Relaxed structures: R-3m LiPb(10-11) on Cmcm Pd3S(001)

6 cells of LiPb(10-11) on 4 of Pd3S(001), with [1-10-1] along [100]; the film is strained by +4.6% and +1.4% in the plane and −3.0% along its normal. The learned potential PET-MAD placed the film on the substrate, for up to three pairs of terminations. DFT then relaxed up to 6 Å on each side of the interface, with the rest of the substrate held and the rest of the film rigid, and the same atoms of each slab alone.

The interface (24 Li, 24 Pb, 48 Pd and 16 S atoms), relaxed in r2SCAN+rVV10:
112
Lattice="5.9574 4.3332 0 -6.3037 8.6664 0 0 0 38.4" pbc="T T F"
S -0.922 1.27 7.366
S -4.074 5.603 7.366
S 0.481 5.603 7.366
S -2.671 9.936 7.366
Pd 1.419 1.893 7.62
Pd -0.829 3.571 7.623
Pd 3.725 3.571 7.623
Pd -1.733 6.226 7.62
Pd 2.821 6.226 7.62
Pd -3.981 7.904 7.623
Pd 0.574 7.904 7.623
Pd -0.331 10.559 7.62
Pd -3.127 4.307 9.036
Pd 1.427 4.307 9.036
Pd -6.279 8.64 9.036
Pd -1.725 8.64 9.036
Pd 0.065 2.351 10.609
S -2.16 2.979 10.629
S 2.395 2.979 10.629
Pd -0.849 5.002 10.608
Pd 3.705 5.002 10.608
Pd -3.087 6.684 10.609
Pd 1.468 6.684 10.609
S -5.312 7.312 10.629
S -0.757 7.312 10.629
Pd -4.001 9.335 10.608
Pd 0.554 9.335 10.608
Pd -1.684 11.017 10.609
Pd 0 0 12.18
Pd -3.152 4.333 12.18
Pd 1.403 4.333 12.18
Pd -1.749 8.666 12.18
S -0.992 1.372 13.727
Pd 1.318 2.004 13.73
Pd -0.922 3.704 13.73
S -4.14 5.701 13.74
S 0.391 5.732 13.689
Pd -1.84 6.346 13.734
Pd -4.056 8.032 13.726
S -2.739 10.029 13.737
Pd 3.649 3.713 13.773
Pd 2.711 6.356 13.786
Pd 0.495 8.057 13.792
Pd -0.447 10.669 13.783
Pd 0.027 0.033 15.286
Pd -3.131 4.406 15.344
Pd 1.322 4.374 15.255
Pd -1.807 8.667 15.334
Pd 3.671 5.043 16.656
Pd 0.018 2.376 16.839
S 2.32 3.027 16.81
Pd 1.467 6.734 16.822
Pd 0.565 9.358 16.837
Pd -1.722 11.063 16.777
Pd -0.848 5.03 16.919
S -5.323 7.359 16.926
Pd -4.062 9.376 16.907
S -2.199 3.056 16.97
Pd -3.094 6.72 17
S -0.785 7.359 16.951
Pd 1.466 4.446 18.452
Pd 5.691 4.367 18.465
Pd -1.744 8.88 18.503
Pd -3.136 4.42 18.665
Li 3.467 5.939 19.042
Li 0.709 7.627 19.1
Li 0.081 10.541 19.065
Li -1.462 6.144 19.179
Li -4.053 8.352 19.293
Li 0.457 2.385 19.386
Pb 3.549 2.727 19.687
Pb 0.854 5.308 20.951
Pb -3.938 5.945 21.028
Pb -0.079 0.175 21.141
Pb -1.895 3.446 21.063
Pb -1.223 8.268 21.116
Li 3.353 4.977 22.624
Li 0.61 2.807 22.675
Li 1.378 7.804 22.684
Li -3.734 8.657 22.66
Li -0.781 10.73 22.709
Li -1.555 5.772 22.834
Pb 0.045 0.29 24.495
Pb 3.024 2.457 24.495
Pb -2.056 3.179 24.495
Pb 0.923 5.345 24.495
Pb -4.157 6.067 24.495
Pb -1.179 8.234 24.495
Li 0.491 2.817 26.204
Li 3.47 4.983 26.204
Li -1.61 5.705 26.204
Li 1.368 7.872 26.204
Li -3.712 8.594 26.204
Li -0.733 10.761 26.204
Pb 0.059 0.29 27.933
Pb 3.037 2.457 27.933
Pb -2.043 3.179 27.933
Pb 0.936 5.345 27.933
Pb -4.144 6.067 27.933
Pb -1.165 8.234 27.933
Li 0.495 2.817 29.515
Li 3.473 4.983 29.515
Li -1.606 5.706 29.515
Li 1.372 7.872 29.515
Li -3.708 8.594 29.515
Li -0.729 10.761 29.515
Pb 0.05 0.291 31.201
Pb 3.029 2.458 31.201
Pb -2.051 3.18 31.201
Pb 0.927 5.346 31.201
Pb -4.152 6.069 31.201
Pb -1.174 8.235 31.201

The strained slab of R-3m LiPb(10-11) alone (24 Li and 24 Pb atoms), relaxed in r2SCAN+rVV10:
48
Lattice="5.9574 4.3332 0 -6.3037 8.6664 0 0 0 25.6" pbc="T T F"
Li 0.495 2.838 6.868
Li 3.468 5.019 6.883
Li -1.618 5.747 6.876
Li 1.377 7.889 6.875
Li -3.705 8.618 6.884
Li -0.737 10.795 6.867
Pb 0.054 0.317 8.33
Pb 3.032 2.485 8.33
Pb -2.038 3.215 8.329
Pb 0.92 5.365 8.329
Pb -4.161 6.087 8.329
Pb -1.159 8.27 8.33
Li 0.492 2.841 10.094
Li 3.47 5.011 10.09
Li -1.612 5.735 10.092
Li 1.373 7.893 10.092
Li -3.708 8.617 10.09
Li -0.732 10.789 10.094
Pb 0.055 0.313 11.81
Pb 3.034 2.48 11.81
Pb -2.046 3.202 11.81
Pb 0.933 5.368 11.81
Pb -4.147 6.091 11.81
Pb -1.169 8.257 11.81
Li 0.501 2.84 13.519
Li 3.479 5.006 13.519
Li -1.601 5.729 13.519
Li 1.378 7.895 13.519
Li -3.702 8.617 13.519
Li -0.723 10.784 13.519
Pb 0.068 0.313 15.247
Pb 3.047 2.48 15.247
Pb -2.033 3.202 15.247
Pb 0.946 5.368 15.247
Pb -4.134 6.091 15.247
Pb -1.155 8.257 15.247
Li 0.505 2.84 16.829
Li 3.483 5.006 16.829
Li -1.597 5.729 16.829
Li 1.382 7.895 16.829
Li -3.698 8.617 16.829
Li -0.719 10.784 16.829
Pb 0.06 0.314 18.515
Pb 3.039 2.481 18.515
Pb -2.041 3.203 18.515
Pb 0.937 5.369 18.515
Pb -4.143 6.092 18.515
Pb -1.164 8.258 18.515

The interface (24 Li, 24 Pb, 48 Pd and 16 S atoms), relaxed in r2SCAN+rVV10:
112
Lattice="5.9574 4.3332 0 -6.3037 8.6664 0 0 0 38.4" pbc="T T F"
S -0.922 1.27 7.181
S -4.074 5.603 7.181
S 0.481 5.603 7.181
S -2.671 9.936 7.181
Pd 1.419 1.893 7.435
Pd -0.829 3.571 7.438
Pd 3.725 3.571 7.438
Pd -1.733 6.226 7.435
Pd 2.821 6.226 7.435
Pd -3.981 7.904 7.438
Pd 0.574 7.904 7.438
Pd -0.331 10.559 7.435
Pd -3.127 4.307 8.851
Pd 1.427 4.307 8.851
Pd -6.279 8.64 8.851
Pd -1.725 8.64 8.851
Pd 0.065 2.351 10.424
S -2.16 2.979 10.444
S 2.395 2.979 10.444
Pd -0.849 5.002 10.423
Pd 3.705 5.002 10.423
Pd -3.087 6.684 10.424
Pd 1.468 6.684 10.424
S -5.312 7.312 10.444
S -0.757 7.312 10.444
Pd -4.001 9.335 10.423
Pd 0.554 9.335 10.423
Pd -1.684 11.017 10.424
Pd 0 0 11.995
Pd -3.152 4.333 11.995
Pd 1.403 4.333 11.995
Pd -1.749 8.666 11.995
S -4.159 5.72 13.532
S 0.414 5.693 13.542
Pd 0.494 8.034 13.546
S -0.977 1.344 13.565
Pd 1.307 1.987 13.56
Pd -0.902 3.7 13.568
Pd 3.658 3.696 13.559
Pd -1.838 6.346 13.569
Pd 2.723 6.328 13.554
Pd -4.056 8.041 13.591
S -2.741 10.034 13.56
Pd -0.437 10.672 13.553
Pd 1.416 4.315 15.096
Pd 2.764 8.708 15.087
Pd -1.742 8.716 15.15
Pd -0.357 12.972 15.163
S 3.824 7.242 16.512
Pd -0.859 4.952 16.573
Pd 1.491 6.686 16.55
S -0.769 7.265 16.606
Pd 0.107 2.334 16.677
S 2.399 2.991 16.719
Pd 3.707 4.944 16.701
Pd -3.075 6.646 16.78
S -5.317 7.335 16.774
Pd -3.964 9.31 16.808
Pd 0.57 9.306 16.856
Pd -1.649 10.98 16.907
Pd -2.96 4.113 18.324
Pd 1.277 4.501 18.299
Pd -0.05 0.148 18.466
Pd -1.655 8.47 18.484
Pb 0.823 7.123 19.32
Pb -0.618 2.879 19.431
Pb -3.892 9.686 19.59
Pb -3.051 6.379 19.674
Pb -0.436 10.627 19.679
Pb 3.474 4.442 19.797
Li 0.598 5.002 21.222
Li 3.159 7.939 21.167
Li -1.49 8.302 21.29
Li -0.014 0.315 21.353
Li 2.477 2.637 21.872
Li 1.329 10.391 21.97
Pb -1.887 5.795 23.046
Pb 0.858 7.732 23.048
Pb -0.118 2.842 23.096
Pb 3.151 5.215 23.073
Pb -3.993 8.678 23.138
Pb -1.248 10.799 23.144
Li 2.616 2.518 24.925
Li 5.594 4.685 24.925
Li 0.514 5.407 24.925
Li 3.493 7.574 24.925
Li -1.587 8.296 24.925
Li 1.392 10.462 24.925
Pb 0.082 2.878 26.634
Pb 3.061 5.045 26.634
Pb -2.019 5.767 26.634
Pb 0.96 7.934 26.634
Pb -4.12 8.656 26.634
Pb -1.141 10.822 26.634
Li 2.628 2.522 28.282
Li 5.607 4.688 28.282
Li 0.527 5.411 28.282
Li 3.506 7.577 28.282
Li -1.574 8.299 28.282
Li 1.404 10.466 28.282
Pb 0.085 2.883 29.98
Pb 3.064 5.049 29.98
Pb -2.016 5.772 29.98
Pb 0.962 7.938 29.98
Pb -4.117 8.66 29.98
Pb -1.139 10.827 29.98
Li 2.623 2.519 31.33
Li 5.602 4.686 31.33
Li 0.522 5.408 31.33
Li 3.501 7.574 31.33
Li -1.579 8.297 31.33
Li 1.4 10.463 31.33

The strained slab of R-3m LiPb(10-11) alone (24 Li and 24 Pb atoms), relaxed in r2SCAN+rVV10:
48
Lattice="5.9574 4.3332 0 -6.3037 8.6664 0 0 0 25.6" pbc="T T F"
Pb -0.097 2.739 6.944
Pb 3.238 5.162 6.944
Pb -2.195 5.625 6.942
Pb 1.137 8.05 6.942
Pb -4.303 8.52 6.943
Pb -0.969 10.946 6.943
Li 2.618 2.507 8.348
Li 0.522 5.394 8.341
Li -1.583 8.286 8.33
Li 5.6 4.675 8.87
Li 3.497 7.561 8.868
Li 1.397 10.45 8.863
Pb 0.192 2.95 10.299
Pb 2.948 4.952 10.299
Pb -1.907 5.839 10.296
Pb 0.844 7.841 10.295
Pb -4.008 8.725 10.297
Pb -1.254 10.729 10.297
Li 2.622 2.508 12.111
Li 5.601 4.674 12.111
Li 0.521 5.396 12.111
Li 3.5 7.563 12.111
Li -1.58 8.285 12.111
Li 1.399 10.452 12.111
Pb 0.089 2.868 13.82
Pb 3.068 5.034 13.82
Pb -2.012 5.756 13.82
Pb 0.967 7.923 13.82
Pb -4.113 8.645 13.82
Pb -1.134 10.812 13.82
Li 2.635 2.511 15.468
Li 5.614 4.678 15.468
Li 0.534 5.4 15.468
Li 3.513 7.567 15.468
Li -1.567 8.289 15.468
Li 1.411 10.455 15.468
Pb 0.092 2.872 17.166
Pb 3.071 5.039 17.166
Pb -2.009 5.761 17.166
Pb 0.969 7.928 17.166
Pb -4.111 8.65 17.166
Pb -1.132 10.816 17.166
Li 2.63 2.508 18.516
Li 5.609 4.675 18.516
Li 0.529 5.397 18.516
Li 3.508 7.564 18.516
Li -1.572 8.286 18.516
Li 1.407 10.453 18.516

The interface (24 Li, 24 Pb, 48 Pd and 16 S atoms), relaxed in r2SCAN+rVV10:
112
Lattice="5.9574 4.3332 0 -6.3037 8.6664 0 0 0 38.4" pbc="T T F"
Pd -3.06 4.212 7.106
Pd 1.495 4.212 7.106
Pd -6.212 8.545 7.106
Pd -1.657 8.545 7.106
S -0.963 1.329 8.422
S -4.115 5.662 8.422
S 0.44 5.662 8.422
S -2.712 9.995 8.422
Pd 1.386 1.92 8.569
Pd -0.847 3.608 8.57
Pd 3.707 3.608 8.57
Pd -1.766 6.253 8.569
Pd 2.789 6.253 8.569
Pd -3.999 7.942 8.57
Pd 0.555 7.942 8.57
Pd -0.363 10.586 8.569
Pd -3.142 4.323 10.076
Pd 1.413 4.323 10.076
Pd -6.293 8.657 10.076
Pd -1.739 8.657 10.076
Pd 0.067 2.349 11.644
Pd -0.85 4.995 11.644
Pd 3.704 4.995 11.644
Pd -3.085 6.683 11.644
Pd 1.47 6.683 11.644
Pd -4.002 9.329 11.644
Pd 0.553 9.329 11.644
Pd -1.682 11.016 11.644
S -2.156 2.972 11.652
S 2.398 2.972 11.652
S -5.308 7.305 11.652
S -0.754 7.305 11.652
Pd 0 0 13.206
Pd -3.152 4.333 13.206
Pd 1.403 4.333 13.206
Pd -1.749 8.666 13.206
Pd -1.837 6.316 14.739
Pd 0.514 8.026 14.743
S -0.985 1.355 14.771
Pd 1.317 2.002 14.791
Pd -0.89 3.692 14.755
Pd 3.647 3.698 14.801
S -4.142 5.694 14.759
S 0.421 5.683 14.784
Pd 2.717 6.316 14.76
Pd -4.055 8.033 14.775
S -2.738 10.025 14.769
Pd -0.438 10.665 14.778
Pd 0.003 0.005 16.347
Pd -3.157 4.344 16.318
Pd -1.729 8.633 16.287
Pd 1.368 4.366 16.4
S -2.125 2.924 17.802
S -0.685 7.203 17.825
S 2.404 2.955 17.921
Pd -3.046 6.715 17.896
Pd -3.991 9.286 17.907
Pd 0.505 9.298 17.885
Pd -1.652 10.987 17.898
S 0.669 11.6 17.873
Pd 0.114 2.317 18.043
Pd 3.714 4.939 17.996
Pd -0.9 4.923 18.125
Pd 1.551 6.708 18.125
Li -1.726 8.639 19.179
Li 2.6 8.94 19.239
Li 5.914 4.357 19.399
Li 1.347 4.429 19.483
Li 4.117 6.797 20.002
Li -3.219 10.688 19.986
Pb -3.678 7.778 20.959
Pb -0.322 10.222 20.974
Pb -1.25 5.252 21.061
Pb 1.322 7.141 21.065
Pb 0.598 2.139 21.42
Pb 3.724 4.402 21.448
Li -1.045 7.679 22.911
Li 2.063 9.679 22.889
Li 1.105 4.723 23.021
Li 4.002 7.009 22.992
Li -3.025 10.395 22.965
Li -0.028 12.559 23.025
Pb 0.689 2.172 24.717
Pb 3.667 4.338 24.717
Pb -1.413 5.061 24.717
Pb 1.566 7.227 24.717
Pb -3.514 7.949 24.717
Pb -0.535 10.116 24.717
Li 1.134 4.699 26.425
Li 4.113 6.865 26.425
Li -0.967 7.587 26.425
Li 2.012 9.754 26.425
Li -3.068 10.476 26.425
Li -0.09 12.643 26.425
Pb 0.702 2.172 28.154
Pb 3.681 4.338 28.154
Pb -1.399 5.061 28.154
Pb 1.579 7.227 28.154
Pb -3.501 7.949 28.154
Pb -0.522 10.116 28.154
Li -1.841 2.532 29.736
Li 1.138 4.699 29.736
Li -3.942 5.421 29.736
Li -0.963 7.588 29.736
Li -6.043 8.31 29.736
Li -3.064 10.476 29.736
Pb 0.693 2.173 31.422
Pb 3.672 4.34 31.422
Pb -1.408 5.062 31.422
Pb 1.571 7.228 31.422
Pb -3.509 7.95 31.422
Pb -0.53 10.117 31.422
